Relaxed surfaces of P9Ti8 (P-3m1)

Miller indices refer to the conventional cell with roughly a = 3.5 Å, c = 25.5 Å. A slab's termination, or an adsorbate's site, needn't be the most stable one. Unless it was free, the lattice is the bulk crystal's, which may come from another functional.

A (0001) slab (P9Ti8), relaxed in r2SCAN:
17
Lattice="3.4953 0 0 -1.7476 3.027 0 0 0 38.1167" pbc="T T F"
P 0 0 7.415
Ti 0 2.018 8.681
P 1.748 1.009 10.31
Ti 0 2.018 11.822
P 0 0 13.211
Ti 1.748 1.009 14.581
P 0 2.018 16.138
Ti 1.748 1.009 17.695
P 0 0 19.058
Ti 0 2.018 20.422
P 1.748 1.009 21.978
Ti 0 2.018 23.536
P 0 0 24.905
Ti 1.748 1.009 26.294
P 0 2.018 27.807
Ti 1.748 1.009 29.436
P 0 0 30.702
